Relaxed structures from a DFT study of an adlayer of CH3 on Si-terminated MnP-type RhSi(011) (axes b < a < c)

They can include metastable forms and reference structures, such as a clean host or a free molecule. Learned potentials proposed many of the starting structures, and made any amorphous part.

A slab (C6H18Rh48Si48), relaxed in rev-vdW-DF2 with the first 48 atoms held:
120
Lattice="13.2151 0 0 -5.5688 11.9845 0 0 0 22.5" pbc="T T F"
Si 12.645 1.027 6
Si 5.431 1.414 6
Si 7.949 4.023 6
Si 0.735 4.41 6
Si 3.253 7.019 6
Si 9.255 7.406 6
Si -1.443 10.016 6
Si 4.559 10.403 6
Rh 10.353 0.718 6.726
Rh 1.421 2.201 6.726
Rh 5.657 3.714 6.726
Rh 9.94 5.197 6.726
Rh 0.961 6.71 6.726
Rh 5.244 8.194 6.726
Rh -3.735 9.707 6.726
Rh 0.548 11.19 6.726
Rh 3.475 0.243 6.992
Rh 7.711 1.756 6.992
Rh -1.221 3.239 6.992
Rh 3.015 4.752 6.992
Rh 7.298 6.235 6.992
Rh -1.681 7.748 6.992
Rh 2.602 9.231 6.992
Rh 6.838 10.744 6.992
Si 3.701 2.543 7.718
Si 9.702 2.93 7.718
Si -0.995 5.539 7.718
Si 5.006 5.926 7.718
Si 7.524 8.535 7.718
Si 0.31 8.922 7.718
Si 2.828 11.531 7.718
Si -4.386 11.918 7.718
Si 0.161 2.173 8.795
Si 6.162 2.559 8.795
Si 8.68 5.169 8.795
Si 1.466 5.556 8.795
Si 3.984 8.165 8.795
Si -3.23 8.552 8.795
Si -0.712 11.161 8.795
Si 5.289 11.548 8.795
Rh 6.848 0.35 9.521
Rh 11.084 1.863 9.521
Rh 2.152 3.346 9.521
Rh 6.388 4.859 9.521
Rh -2.544 6.343 9.521
Rh 1.692 7.856 9.521
Rh 5.975 9.339 9.521
Rh -3.004 10.852 9.521
Rh 4.239 1.393 9.723
Rh 8.435 2.928 9.711
Rh -0.456 4.389 9.709
Rh 3.736 5.931 9.706
Rh 8.062 7.386 9.723
Rh -0.957 8.92 9.712
Rh 3.367 10.382 9.709
Rh 7.559 11.923 9.706
Si 9.116 0.718 10.477
Si 1.946 1.085 10.47
Si 4.417 3.711 10.458
Si 10.47 4.074 10.476
Si -0.276 6.71 10.477
Si 5.769 7.077 10.47
Si 8.24 9.704 10.458
Si 1.078 10.067 10.476
Si 5.674 0.412 11.743
Si 11.633 0.832 11.733
Si 0.963 3.411 11.721
Si 6.999 3.774 11.677
Si 9.497 6.405 11.743
Si 2.242 6.824 11.733
Si 4.787 9.403 11.721
Si -2.393 9.766 11.677
Rh 3.308 0.159 12.215
Rh 7.73 1.572 12.2
Rh -1.379 3.18 12.199
Rh 3.013 4.587 12.185
Rh 7.132 6.151 12.215
Rh -1.661 7.564 12.2
Rh 2.445 9.172 12.2
Rh 6.836 10.579 12.185
Rh 0.695 1.146 12.426
Rh 4.995 2.608 12.435
Rh 9.227 4.123 12.422
Rh 0.301 5.596 12.421
Rh 4.519 7.138 12.426
Rh 8.818 8.6 12.436
Rh -0.165 10.115 12.422
Rh 4.124 11.588 12.42
Si 5.216 4.931 13.032
Si -4.176 10.924 13.032
Si 9.917 1.927 13.313
Si 2.705 2.326 13.29
Si -1.975 5.308 13.313
Si 0.525 7.919 13.313
Si 6.528 8.318 13.29
Si 1.848 11.3 13.313
C 10.196 1.815 15.189
C 2.493 2.519 15.163
C -2.207 5.48 15.192
C 0.802 7.81 15.189
C 6.313 8.51 15.163
C 1.616 11.474 15.192
H 11.264 1.965 15.409
H 1.776 3.33 15.367
H 1.874 7.937 15.408
H 5.555 9.284 15.365
H 7.394 0.52 15.514
H 9.98 5.213 15.479
H -2.007 6.512 15.514
H 0.585 11.218 15.477
H 9.886 0.837 15.585
H 2.122 1.589 15.617
H 3.457 2.787 15.623
H 0.47 6.843 15.592
H 5.987 7.564 15.62
H 7.262 8.826 15.622
H 9.62 2.602 15.702
H -1.514 4.802 15.716
H 0.247 8.615 15.698
H 2.302 10.789 15.716

A slab (C6H18Rh48Si48), relaxed in rev-vdW-DF2 with the first 48 atoms held:
120
Lattice="13.2151 0 0 -5.5688 11.9845 0 0 0 22.5" pbc="T T F"
Si 12.645 1.027 6
Si 5.431 1.414 6
Si 7.949 4.023 6
Si 0.735 4.41 6
Si 3.253 7.019 6
Si 9.255 7.406 6
Si -1.443 10.016 6
Si 4.559 10.403 6
Rh 10.353 0.718 6.726
Rh 1.421 2.201 6.726
Rh 5.657 3.714 6.726
Rh 9.94 5.197 6.726
Rh 0.961 6.71 6.726
Rh 5.244 8.194 6.726
Rh -3.735 9.707 6.726
Rh 0.548 11.19 6.726
Rh 3.475 0.243 6.992
Rh 7.711 1.756 6.992
Rh -1.221 3.239 6.992
Rh 3.015 4.752 6.992
Rh 7.298 6.235 6.992
Rh -1.681 7.748 6.992
Rh 2.602 9.231 6.992
Rh 6.838 10.744 6.992
Si 3.701 2.543 7.718
Si 9.702 2.93 7.718
Si -0.995 5.539 7.718
Si 5.006 5.926 7.718
Si 7.524 8.535 7.718
Si 0.31 8.922 7.718
Si 2.828 11.531 7.718
Si -4.386 11.918 7.718
Si 0.161 2.173 8.795
Si 6.162 2.559 8.795
Si 8.68 5.169 8.795
Si 1.466 5.556 8.795
Si 3.984 8.165 8.795
Si -3.23 8.552 8.795
Si -0.712 11.161 8.795
Si 5.289 11.548 8.795
Rh 6.848 0.35 9.521
Rh 11.084 1.863 9.521
Rh 2.152 3.346 9.521
Rh 6.388 4.859 9.521
Rh -2.544 6.343 9.521
Rh 1.692 7.856 9.521
Rh 5.975 9.339 9.521
Rh -3.004 10.852 9.521
Rh 4.238 1.391 9.718
Rh 8.429 2.933 9.706
Rh -0.456 4.388 9.709
Rh 3.737 5.923 9.708
Rh 8.062 7.385 9.712
Rh -0.955 8.921 9.712
Rh 3.365 10.381 9.72
Rh 7.561 11.924 9.709
Si 9.11 0.725 10.473
Si 1.946 1.089 10.474
Si 4.42 3.713 10.469
Si 10.467 4.072 10.465
Si -0.273 6.698 10.466
Si 5.772 7.067 10.471
Si 8.239 9.702 10.466
Si 1.076 10.076 10.478
Si 5.671 0.409 11.727
Si 11.633 0.833 11.733
Si 0.98 3.423 11.729
Si 6.942 3.815 11.731
Si 9.486 6.412 11.734
Si 2.299 6.768 11.677
Si 4.787 9.391 11.736
Si -2.4 9.777 11.676
Rh 3.301 0.163 12.219
Rh 7.723 1.589 12.196
Rh -1.375 3.188 12.193
Rh 3.044 4.568 12.199
Rh 7.147 6.168 12.194
Rh -1.676 7.569 12.191
Rh 2.434 9.139 12.219
Rh 6.829 10.581 12.185
Rh 0.692 1.157 12.426
Rh 4.997 2.59 12.41
Rh 9.212 4.126 12.403
Rh 4.533 7.109 12.422
Rh 8.814 8.608 12.447
Rh -0.164 10.131 12.44
Rh 4.115 11.584 12.41
Rh 0.305 5.607 12.451
Si -4.183 10.932 13.034
Si 0.526 7.921 13.054
Si 9.907 1.941 13.294
Si 2.721 2.333 13.303
Si 5.229 4.918 13.308
Si -2.002 5.291 13.303
Si 6.526 8.291 13.302
Si 1.852 11.335 13.3
C 10.194 1.813 15.169
C 2.478 2.46 15.179
C 5.517 4.774 15.181
C -2.211 5.556 15.168
C 6.318 8.562 15.167
C 1.58 11.454 15.173
H -2.877 6.418 15.333
H 5.727 9.477 15.331
H 11.157 2.275 15.437
H 1.784 3.285 15.402
H 0.591 11.9 15.364
H 10.208 0.762 15.494
H 5.683 3.724 15.466
H 6.397 5.361 15.481
H 2.062 1.524 15.582
H -1.234 5.785 15.623
H 7.307 8.704 15.633
H 1.602 10.449 15.623
H 7.913 0.097 15.654
H 9.388 2.337 15.707
H 3.436 2.668 15.68
H 10.574 4.675 15.664
H 4.634 5.148 15.725
H 5.808 7.718 15.653

A slab (C8H24Rh48Si48), relaxed in rev-vdW-DF2 with the first 48 atoms held:
128
Lattice="13.2151 0 0 -5.5688 11.9845 0 0 0 22.5" pbc="T T F"
Si 12.645 1.027 6
Si 5.431 1.414 6
Si 7.949 4.023 6
Si 0.735 4.41 6
Si 3.253 7.019 6
Si 9.255 7.406 6
Si -1.443 10.016 6
Si 4.559 10.403 6
Rh 10.353 0.718 6.726
Rh 1.421 2.201 6.726
Rh 5.657 3.714 6.726
Rh 9.94 5.197 6.726
Rh 0.961 6.71 6.726
Rh 5.244 8.194 6.726
Rh -3.735 9.707 6.726
Rh 0.548 11.19 6.726
Rh 3.475 0.243 6.992
Rh 7.711 1.756 6.992
Rh -1.221 3.239 6.992
Rh 3.015 4.752 6.992
Rh 7.298 6.235 6.992
Rh -1.681 7.748 6.992
Rh 2.602 9.231 6.992
Rh 6.838 10.744 6.992
Si 3.701 2.543 7.718
Si 9.702 2.93 7.718
Si -0.995 5.539 7.718
Si 5.006 5.926 7.718
Si 7.524 8.535 7.718
Si 0.31 8.922 7.718
Si 2.828 11.531 7.718
Si -4.386 11.918 7.718
Si 0.161 2.173 8.795
Si 6.162 2.559 8.795
Si 8.68 5.169 8.795
Si 1.466 5.556 8.795
Si 3.984 8.165 8.795
Si -3.23 8.552 8.795
Si -0.712 11.161 8.795
Si 5.289 11.548 8.795
Rh 6.848 0.35 9.521
Rh 11.084 1.863 9.521
Rh 2.152 3.346 9.521
Rh 6.388 4.859 9.521
Rh -2.544 6.343 9.521
Rh 1.692 7.856 9.521
Rh 5.975 9.339 9.521
Rh -3.004 10.852 9.521
Rh 4.245 1.395 9.709
Rh 8.432 2.939 9.709
Rh -0.451 4.392 9.71
Rh 3.736 5.936 9.71
Rh 8.068 7.387 9.709
Rh -0.96 8.931 9.709
Rh 3.372 10.384 9.71
Rh 7.56 11.928 9.71
Si 9.108 0.729 10.472
Si 1.955 1.077 10.472
Si 4.413 3.724 10.47
Si 10.473 4.074 10.471
Si -0.284 6.721 10.472
Si 5.778 7.069 10.472
Si 8.236 9.717 10.47
Si 1.082 10.066 10.47
Si 5.681 0.424 11.738
Si 11.643 0.838 11.738
Si 0.986 3.422 11.738
Si 6.946 3.832 11.739
Si 9.504 6.416 11.738
Si 2.251 6.83 11.738
Si 4.809 9.414 11.738
Si -2.446 9.825 11.738
Rh 3.329 0.19 12.196
Rh 7.726 1.601 12.197
Rh -1.366 3.189 12.195
Rh 3.032 4.599 12.194
Rh 7.152 6.183 12.197
Rh -1.667 7.593 12.196
Rh 2.457 9.181 12.194
Rh 6.855 10.591 12.194
Rh 0.702 1.141 12.411
Rh 4.996 2.614 12.409
Rh 9.221 4.134 12.409
Rh 0.302 5.611 12.411
Rh 4.525 7.133 12.411
Rh 8.819 8.606 12.408
Rh -0.171 10.126 12.408
Rh 4.125 11.604 12.411
Si 9.915 1.946 13.298
Si 2.719 2.321 13.298
Si 5.222 4.945 13.298
Si -1.975 5.322 13.298
Si 0.523 7.939 13.297
Si 6.543 8.314 13.298
Si -4.171 10.936 13.297
Si 1.847 11.312 13.297
C 10.197 1.839 15.175
C 2.502 2.532 15.174
C 5.481 4.813 15.177
C -2.207 5.504 15.177
C 0.802 7.832 15.175
C 6.328 8.525 15.175
C -3.909 10.802 15.177
C 1.62 11.491 15.177
H 11.275 1.929 15.386
H 2.128 3.546 15.385
H 1.862 8.027 15.4
H 6.039 9.564 15.396
H 7.349 0.55 15.488
H 5.733 3.778 15.455
H 9.96 5.308 15.451
H 6.296 5.475 15.505
H -1.94 6.519 15.506
H -3.736 9.754 15.465
H 0.604 11.187 15.472
H -3.042 11.402 15.49
H 9.834 0.885 15.583
H 1.791 1.799 15.583
H 0.532 6.839 15.565
H 5.556 7.849 15.57
H 3.471 2.407 15.683
H 9.674 2.664 15.683
H -1.568 4.779 15.706
H 4.556 5.099 15.704
H 7.279 8.313 15.689
H 0.192 8.591 15.69
H 2.342 10.848 15.705
H -4.804 11.165 15.707

A slab (C8H24Rh48Si48), relaxed in rev-vdW-DF2 with the first 48 atoms held:
128
Lattice="13.2151 0 0 -5.5688 11.9845 0 0 0 22.5" pbc="T T F"
Si 12.645 1.027 6
Si 5.431 1.414 6
Si 7.949 4.023 6
Si 0.735 4.41 6
Si 3.253 7.019 6
Si 9.255 7.406 6
Si -1.443 10.016 6
Si 4.559 10.403 6
Rh 10.353 0.718 6.726
Rh 1.421 2.201 6.726
Rh 5.657 3.714 6.726
Rh 9.94 5.197 6.726
Rh 0.961 6.71 6.726
Rh 5.244 8.194 6.726
Rh -3.735 9.707 6.726
Rh 0.548 11.19 6.726
Rh 3.475 0.243 6.992
Rh 7.711 1.756 6.992
Rh -1.221 3.239 6.992
Rh 3.015 4.752 6.992
Rh 7.298 6.235 6.992
Rh -1.681 7.748 6.992
Rh 2.602 9.231 6.992
Rh 6.838 10.744 6.992
Si 3.701 2.543 7.718
Si 9.702 2.93 7.718
Si -0.995 5.539 7.718
Si 5.006 5.926 7.718
Si 7.524 8.535 7.718
Si 0.31 8.922 7.718
Si 2.828 11.531 7.718
Si -4.386 11.918 7.718
Si 0.161 2.173 8.795
Si 6.162 2.559 8.795
Si 8.68 5.169 8.795
Si 1.466 5.556 8.795
Si 3.984 8.165 8.795
Si -3.23 8.552 8.795
Si -0.712 11.161 8.795
Si 5.289 11.548 8.795
Rh 6.848 0.35 9.521
Rh 11.084 1.863 9.521
Rh 2.152 3.346 9.521
Rh 6.388 4.859 9.521
Rh -2.544 6.343 9.521
Rh 1.692 7.856 9.521
Rh 5.975 9.339 9.521
Rh -3.004 10.852 9.521
Rh 4.245 1.396 9.71
Rh 8.432 2.939 9.709
Rh -0.451 4.392 9.71
Rh 3.736 5.935 9.71
Rh 8.068 7.388 9.71
Rh -0.96 8.931 9.71
Rh 3.372 10.384 9.71
Rh 7.559 11.927 9.709
Si 9.108 0.729 10.471
Si 1.955 1.077 10.47
Si 4.412 3.724 10.472
Si 10.474 4.074 10.47
Si -0.284 6.721 10.473
Si 5.778 7.069 10.47
Si 8.236 9.717 10.472
Si 1.082 10.066 10.471
Si 5.681 0.425 11.738
Si 11.644 0.838 11.738
Si 0.986 3.422 11.738
Si 6.947 3.834 11.738
Si 9.505 6.418 11.738
Si 2.251 6.831 11.739
Si 4.809 9.413 11.739
Si -2.444 9.827 11.739
Rh 3.329 0.194 12.195
Rh 7.726 1.602 12.195
Rh -1.366 3.189 12.193
Rh 3.03 4.599 12.197
Rh 7.153 6.185 12.194
Rh -1.665 7.595 12.197
Rh 2.457 9.182 12.196
Rh 6.854 10.59 12.197
Rh 0.703 1.14 12.409
Rh 4.999 2.616 12.411
Rh 9.221 4.136 12.408
Rh 0.303 5.613 12.412
Rh 4.526 7.132 12.409
Rh 8.822 8.609 12.412
Rh -0.169 10.128 12.409
Rh 4.126 11.604 12.41
Si 9.917 1.949 13.296
Si 2.722 2.327 13.298
Si 5.221 4.944 13.297
Si -1.976 5.318 13.297
Si 0.522 7.94 13.3
Si 6.544 8.315 13.297
Si -4.173 10.936 13.299
Si 1.85 11.316 13.298
C 10.184 1.839 15.177
C 2.5 2.508 15.178
C 5.489 4.835 15.178
C -2.195 5.497 15.178
C 0.799 7.837 15.177
C 6.329 8.494 15.179
C -3.9 10.833 15.177
C 1.623 11.499 15.177
H 11.183 2.22 15.436
H 6.502 5.184 15.431
H 1.881 7.827 15.383
H -2.823 10.915 15.393
H 0.561 11.381 15.443
H 7.534 0.502 15.519
H 10.095 0.8 15.529
H 1.452 2.313 15.458
H 2.772 3.521 15.507
H 5.365 3.803 15.538
H 10.101 4.997 15.515
H -2.245 6.56 15.455
H 5.387 8.035 15.511
H 6.325 9.558 15.462
H 0.348 6.931 15.604
H -4.276 9.885 15.588
H 3.139 1.779 15.703
H 9.431 2.452 15.698
H -1.339 5.036 15.698
H 4.76 5.478 15.697
H 7.162 7.994 15.698
H 0.36 8.718 15.672
H 2.2 10.721 15.702
H -4.418 11.667 15.679

A slab (C8H24Rh48Si48), relaxed in rev-vdW-DF2 with the first 48 atoms held:
128
Lattice="13.2151 0 0 -5.5688 11.9845 0 0 0 22.5" pbc="T T F"
Si 12.645 1.027 6
Si 5.431 1.414 6
Si 7.949 4.023 6
Si 0.735 4.41 6
Si 3.253 7.019 6
Si 9.255 7.406 6
Si -1.443 10.016 6
Si 4.559 10.403 6
Rh 10.353 0.718 6.726
Rh 1.421 2.201 6.726
Rh 5.657 3.714 6.726
Rh 9.94 5.197 6.726
Rh 0.961 6.71 6.726
Rh 5.244 8.194 6.726
Rh -3.735 9.707 6.726
Rh 0.548 11.19 6.726
Rh 3.475 0.243 6.992
Rh 7.711 1.756 6.992
Rh -1.221 3.239 6.992
Rh 3.015 4.752 6.992
Rh 7.298 6.235 6.992
Rh -1.681 7.748 6.992
Rh 2.602 9.231 6.992
Rh 6.838 10.744 6.992
Si 3.701 2.543 7.718
Si 9.702 2.93 7.718
Si -0.995 5.539 7.718
Si 5.006 5.926 7.718
Si 7.524 8.535 7.718
Si 0.31 8.922 7.718
Si 2.828 11.531 7.718
Si -4.386 11.918 7.718
Si 0.161 2.173 8.795
Si 6.162 2.559 8.795
Si 8.68 5.169 8.795
Si 1.466 5.556 8.795
Si 3.984 8.165 8.795
Si -3.23 8.552 8.795
Si -0.712 11.161 8.795
Si 5.289 11.548 8.795
Rh 6.848 0.35 9.521
Rh 11.084 1.863 9.521
Rh 2.152 3.346 9.521
Rh 6.388 4.859 9.521
Rh -2.544 6.343 9.521
Rh 1.692 7.856 9.521
Rh 5.975 9.339 9.521
Rh -3.004 10.852 9.521
Rh 4.245 1.395 9.71
Rh 8.432 2.94 9.71
Rh -0.451 4.391 9.709
Rh 3.736 5.935 9.709
Rh 8.068 7.388 9.71
Rh -0.96 8.932 9.71
Rh 3.372 10.383 9.709
Rh 7.559 11.927 9.709
Si 9.109 0.728 10.47
Si 1.954 1.078 10.47
Si 4.412 3.725 10.472
Si 10.474 4.073 10.472
Si -0.283 6.721 10.47
Si 5.778 7.07 10.471
Si 8.236 9.717 10.472
Si 1.082 10.065 10.472
Si 5.682 0.426 11.738
Si 11.642 0.836 11.738
Si 0.985 3.42 11.739
Si 6.947 3.834 11.738
Si 9.505 6.418 11.738
Si 2.25 6.829 11.738
Si 4.808 9.412 11.738
Si -2.445 9.826 11.738
Rh 3.33 0.193 12.194
Rh 7.728 1.603 12.194
Rh -1.367 3.187 12.197
Rh 3.03 4.597 12.197
Rh 7.153 6.185 12.195
Rh -1.664 7.595 12.194
Rh 2.456 9.179 12.197
Rh 6.853 10.589 12.196
Rh 0.702 1.138 12.408
Rh 4.998 2.615 12.411
Rh 9.221 4.137 12.411
Rh 0.3 5.61 12.408
Rh 4.525 7.13 12.409
Rh 8.821 8.608 12.411
Rh -0.171 10.129 12.411
Rh 4.123 11.602 12.408
Si 9.918 1.948 13.298
Si 2.721 2.324 13.298
Si 5.219 4.942 13.298
Si -1.977 5.317 13.298
Si 0.526 7.941 13.298
Si 6.544 8.317 13.298
Si -4.173 10.935 13.298
Si 1.846 11.31 13.298
C 10.179 1.814 15.177
C 2.493 2.503 15.178
C 5.5 4.836 15.175
C -2.193 5.529 15.175
C 0.786 7.807 15.178
C 6.313 8.498 15.178
C -3.892 10.827 15.175
C 1.629 11.522 15.174
H 6.861 0.564 15.388
H 6.573 4.952 15.39
H -2.539 6.552 15.388
H -2.826 10.993 15.396
H 10.403 0.773 15.457
H 1.47 2.222 15.469
H 11.012 2.454 15.501
H 2.678 3.541 15.493
H 1.022 6.768 15.456
H 5.273 8.272 15.457
H 1.614 8.454 15.503
H 6.552 9.522 15.502
H 5.158 3.872 15.58
H 10.291 4.814 15.579
H -4.188 9.844 15.57
H 0.891 10.814 15.577
H 3.198 1.841 15.705
H 9.264 2.125 15.707
H -1.228 5.376 15.685
H 4.955 5.647 15.684
H 6.976 7.793 15.706
H -0.132 8.108 15.706
H 2.591 11.36 15.687
H -4.479 11.606 15.689

A slab (C8H24Rh48Si48), relaxed in rev-vdW-DF2 with the first 48 atoms held:
128
Lattice="13.2151 0 0 -5.5688 11.9845 0 0 0 22.5" pbc="T T F"
Si 12.645 1.027 6
Si 5.431 1.414 6
Si 7.949 4.023 6
Si 0.735 4.41 6
Si 3.253 7.019 6
Si 9.255 7.406 6
Si -1.443 10.016 6
Si 4.559 10.403 6
Rh 10.353 0.718 6.726
Rh 1.421 2.201 6.726
Rh 5.657 3.714 6.726
Rh 9.94 5.197 6.726
Rh 0.961 6.71 6.726
Rh 5.244 8.194 6.726
Rh -3.735 9.707 6.726
Rh 0.548 11.19 6.726
Rh 3.475 0.243 6.992
Rh 7.711 1.756 6.992
Rh -1.221 3.239 6.992
Rh 3.015 4.752 6.992
Rh 7.298 6.235 6.992
Rh -1.681 7.748 6.992
Rh 2.602 9.231 6.992
Rh 6.838 10.744 6.992
Si 3.701 2.543 7.718
Si 9.702 2.93 7.718
Si -0.995 5.539 7.718
Si 5.006 5.926 7.718
Si 7.524 8.535 7.718
Si 0.31 8.922 7.718
Si 2.828 11.531 7.718
Si -4.386 11.918 7.718
Si 0.161 2.173 8.795
Si 6.162 2.559 8.795
Si 8.68 5.169 8.795
Si 1.466 5.556 8.795
Si 3.984 8.165 8.795
Si -3.23 8.552 8.795
Si -0.712 11.161 8.795
Si 5.289 11.548 8.795
Rh 6.848 0.35 9.521
Rh 11.084 1.863 9.521
Rh 2.152 3.346 9.521
Rh 6.388 4.859 9.521
Rh -2.544 6.343 9.521
Rh 1.692 7.856 9.521
Rh 5.975 9.339 9.521
Rh -3.004 10.852 9.521
Rh 4.245 1.395 9.709
Rh 8.432 2.939 9.709
Rh -0.451 4.392 9.71
Rh 3.736 5.936 9.71
Rh 8.068 7.387 9.709
Rh -0.96 8.931 9.71
Rh 3.372 10.384 9.71
Rh 7.56 11.928 9.71
Si 9.108 0.729 10.472
Si 1.955 1.077 10.472
Si 4.413 3.724 10.47
Si 10.473 4.074 10.471
Si -0.284 6.721 10.472
Si 5.778 7.069 10.472
Si 8.236 9.717 10.47
Si 1.081 10.066 10.47
Si 5.681 0.424 11.739
Si 11.643 0.838 11.738
Si 0.986 3.421 11.738
Si 6.946 3.832 11.739
Si 9.504 6.416 11.738
Si 2.251 6.83 11.738
Si 4.809 9.414 11.738
Si -2.446 9.825 11.738
Rh 3.329 0.191 12.196
Rh 7.726 1.601 12.196
Rh -1.367 3.189 12.195
Rh 3.031 4.599 12.194
Rh 7.152 6.183 12.196
Rh -1.666 7.593 12.196
Rh 2.457 9.181 12.194
Rh 6.855 10.591 12.195
Rh 0.702 1.141 12.411
Rh 4.996 2.614 12.409
Rh 9.221 4.134 12.409
Rh 0.302 5.611 12.411
Rh 4.525 7.133 12.411
Rh 8.819 8.607 12.409
Rh -0.171 10.127 12.409
Rh 4.125 11.604 12.411
Si 9.914 1.946 13.299
Si 2.72 2.321 13.298
Si 5.221 4.944 13.298
Si -1.975 5.321 13.298
Si 0.523 7.939 13.298
Si 6.543 8.313 13.298
Si -4.171 10.937 13.298
Si 1.847 11.311 13.298
C 10.194 1.84 15.175
C 2.505 2.528 15.176
C 5.478 4.817 15.178
C -2.203 5.502 15.178
C 0.801 7.831 15.175
C 6.329 8.521 15.176
C -3.911 10.806 15.178
C 1.624 11.491 15.178
H 11.27 1.934 15.389
H 2.205 3.564 15.398
H 1.858 8.036 15.403
H 6.019 9.554 15.397
H 7.325 0.555 15.483
H 5.654 3.771 15.472
H 9.968 5.288 15.457
H 6.341 5.422 15.493
H -1.952 6.522 15.505
H -3.713 9.762 15.465
H 0.62 11.157 15.481
H -3.06 11.427 15.496
H 9.832 0.885 15.584
H 1.741 1.843 15.571
H 0.539 6.836 15.563
H 5.573 7.828 15.573
H 3.459 2.326 15.688
H 9.667 2.664 15.682
H -1.55 4.788 15.705
H 4.58 5.179 15.704
H 7.286 8.33 15.687
H 0.182 8.584 15.691
H 2.369 10.871 15.704
H -4.817 11.146 15.706

A slab (C10H30Rh48Si48), relaxed in rev-vdW-DF2 with the first 48 atoms held:
136
Lattice="13.2151 0 0 -5.5688 11.9845 0 0 0 22.5" pbc="T T F"
Si 12.645 1.027 6
Si 5.431 1.414 6
Si 7.949 4.023 6
Si 0.735 4.41 6
Si 3.253 7.019 6
Si 9.255 7.406 6
Si -1.443 10.016 6
Si 4.559 10.403 6
Rh 10.353 0.718 6.726
Rh 1.421 2.201 6.726
Rh 5.657 3.714 6.726
Rh 9.94 5.197 6.726
Rh 0.961 6.71 6.726
Rh 5.244 8.194 6.726
Rh -3.735 9.707 6.726
Rh 0.548 11.19 6.726
Rh 3.475 0.243 6.992
Rh 7.711 1.756 6.992
Rh -1.221 3.239 6.992
Rh 3.015 4.752 6.992
Rh 7.298 6.235 6.992
Rh -1.681 7.748 6.992
Rh 2.602 9.231 6.992
Rh 6.838 10.744 6.992
Si 3.701 2.543 7.718
Si 9.702 2.93 7.718
Si -0.995 5.539 7.718
Si 5.006 5.926 7.718
Si 7.524 8.535 7.718
Si 0.31 8.922 7.718
Si 2.828 11.531 7.718
Si -4.386 11.918 7.718
Si 0.161 2.173 8.795
Si 6.162 2.559 8.795
Si 8.68 5.169 8.795
Si 1.466 5.556 8.795
Si 3.984 8.165 8.795
Si -3.23 8.552 8.795
Si -0.712 11.161 8.795
Si 5.289 11.548 8.795
Rh 6.848 0.35 9.521
Rh 11.084 1.863 9.521
Rh 2.152 3.346 9.521
Rh 6.388 4.859 9.521
Rh -2.544 6.343 9.521
Rh 1.692 7.856 9.521
Rh 5.975 9.339 9.521
Rh -3.004 10.852 9.521
Rh 4.238 1.393 9.708
Rh 8.429 2.935 9.696
Rh -0.468 4.38 9.743
Rh 3.739 5.937 9.717
Rh 8.061 7.386 9.708
Rh -0.963 8.927 9.696
Rh 3.355 10.372 9.743
Rh 7.563 11.929 9.717
Si 9.111 0.727 10.45
Si 1.943 1.078 10.482
Si 4.405 3.73 10.469
Si 10.469 4.071 10.48
Si -0.281 6.719 10.45
Si 5.767 7.07 10.482
Si 8.229 9.722 10.469
Si 1.077 10.063 10.48
Si 5.657 0.414 11.701
Si 11.64 0.813 11.722
Si 1.003 3.412 11.698
Si 6.946 3.827 11.721
Si 9.48 6.406 11.701
Si 2.248 6.805 11.722
Si 4.826 9.404 11.697
Si -2.446 9.819 11.721
Rh 7.704 1.594 12.15
Rh -1.688 7.586 12.15
Rh 3.326 0.178 12.185
Rh 3.028 4.59 12.214
Rh 7.15 6.17 12.186
Rh 6.851 10.583 12.214
Rh -1.314 3.115 12.348
Rh 2.509 9.107 12.348
Rh 0.712 1.136 12.441
Rh 5.002 2.605 12.389
Rh 9.22 4.112 12.401
Rh 0.284 5.603 12.393
Rh 4.535 7.128 12.441
Rh 8.825 8.598 12.389
Rh -0.172 10.104 12.401
Rh 4.107 11.595 12.393
Si 9.854 1.916 13.3
Si 2.758 2.31 13.297
Si 5.227 4.928 13.297
Si -2.028 5.355 13.261
Si 0.462 7.909 13.3
Si 6.581 8.302 13.297
Si -4.166 10.919 13.297
Si 1.795 11.347 13.26
C -0.595 2.871 14.375
C 3.228 8.864 14.375
H 0.279 3.512 14.541
H 4.102 9.505 14.541
H -0.311 1.823 14.595
H 3.511 7.816 14.595
H -1.385 3.153 15.075
C -2.405 5.579 15.117
H 2.438 9.146 15.075
C 1.418 11.571 15.117
C 9.837 1.742 15.193
C 2.719 2.421 15.197
C 5.527 4.775 15.172
C 0.446 7.733 15.193
C 6.542 8.414 15.198
C -3.866 10.772 15.172
H 6.638 0.62 15.271
H -2.751 6.613 15.272
H 10.006 4.9 15.438
H 0.616 10.89 15.438
H 10.626 1.055 15.541
H 8.864 1.327 15.482
H 2.556 3.459 15.525
H 5.71 3.727 15.453
H 6.398 5.377 15.469
H 1.236 7.048 15.54
H -0.526 7.318 15.483
H 6.413 9.456 15.525
H -3.772 9.719 15.474
H -2.944 11.303 15.451
H 1.942 1.779 15.634
H 3.7 2.092 15.58
H 5.742 7.798 15.633
H 7.509 8.05 15.582
H 9.961 2.705 15.709
H 4.644 5.133 15.725
H -1.522 5.404 15.749
H 0.569 8.697 15.709
H -4.71 11.218 15.724
H 2.301 11.399 15.749
